Relaxed crystal structures

CoO (P63mc), relaxed in r2SCAN+rVV10:
{"group": "P6_3mc", "cell": {"a": 3.174, "c": 5.225}, "sites": [["Co", "2b", "1/3", "2/3", 0], ["O", "2b", "1/3", "2/3", 0.3752]]}

Co2O3 (C2/m), relaxed in r2SCAN+rVV10:
{"group": "C2/m", "cell": {"a": 11.555, "b": 2.91, "c": 5.85, "beta": 104.75}, "sites": [["Co", "4i", 0.1008, 0, 0.8131], ["Co", "4i", 0.3391, 0, 0.6695], ["O", "4i", 0.1746, 0, 0.1305], ["O", "4i", 0.4973, 0, 0.2441], ["O", "4i", 0.8306, 0, 0.4505]]}

Co2O3 (R-3c), relaxed in r2SCAN+rVV10:
{"group": "R-3c", "cell": {"a": 4.746, "c": 12.851}, "sites": [["Co", "12c", 0, 0, 0.3479], ["O", "18e", 0.3029, 0, 0.25]]}

CoO2 (P-3m1), no spin, relaxed in r2SCAN+rVV10:
{"group": "P-3m1", "cell": {"a": 2.778, "c": 4.091}, "sites": [["Co", "1a", 0, 0, 0], ["O", "2d", "1/3", "2/3", 0.2252]]}

Co7O12 (R3), relaxed in r2SCAN+rVV10:
{"group": "R3", "cell": {"a": 4.706, "c": 25.623}, "sites": [["Co", "3a", 0, 0, 0.081], ["Co", "3a", 0, 0, 0.3245], ["Co", "3a", 0, 0, 0.4219], ["Co", "3a", 0, 0, 0.5715], ["Co", "3a", 0, 0, 0.672], ["Co", "3a", 0, 0, 0.8237], ["Co", "3a", 0, 0, 0.9213], ["O", "9b", 0.6783, -0.0029, 0.1214], ["O", "9b", 0.3125, 0.0072, 0.3736], ["O", "9b", 0.7002, 0.0074, 0.6234], ["O", "9b", 0.3026, 0.0137, 0.874]]}

Co7O12 (R-3), relaxed in r2SCAN+rVV10:
{"group": "R-3", "cell": {"a": 4.689, "c": 24.94}, "sites": [["Co", "3a", 0, 0, 0], ["Co", "6c", 0, 0, 0.1588], ["Co", "6c", 0, 0, 0.259], ["Co", "6c", 0, 0, 0.4152], ["O", "18f", 0.3353, 0.9903, 0.0399], ["O", "18f", 0.3041, -0.0063, 0.2096]]}

Co3O5 (P-1), relaxed in r2SCAN+rVV10:
{"group": "P-1", "cell": {"a": 7.148, "b": 4.789, "c": 5.099, "alpha": 62.43, "beta": 64.45, "gamma": 70.66}, "sites": [["Co", "2i", 0.2053, 0.4063, 0.951], ["Co", "2i", 0.3938, 0.7908, 0.0002], ["Co", "2i", 0.8957, 0.8155, 0.4635], ["O", "2i", 0.7413, 0.8544, 0.2425], ["O", "2i", 0.5457, 0.4445, 0.2336], ["O", "2i", 0.9588, 0.2351, 0.2652], ["O", "2i", 0.1458, 0.608, 0.2417], ["O", "2i", 0.3422, 0.0634, 0.2165]]}

Co3O5 (P-1), relaxed in PBE+U:
{"group": "P-1", "cell": {"a": 7.258, "b": 4.861, "c": 5.199, "alpha": 62.59, "beta": 64.36, "gamma": 70.82}, "sites": [["Co", "2i", 0.2051, 0.4045, 0.9522], ["Co", "2i", 0.3945, 0.7905, 0.0012], ["Co", "2i", 0.8971, 0.8127, 0.466], ["O", "2i", 0.742, 0.8514, 0.242], ["O", "2i", 0.5469, 0.4464, 0.2295], ["O", "2i", 0.9595, 0.2356, 0.2658], ["O", "2i", 0.1455, 0.607, 0.2408], ["O", "2i", 0.3415, 0.0658, 0.2138]]}
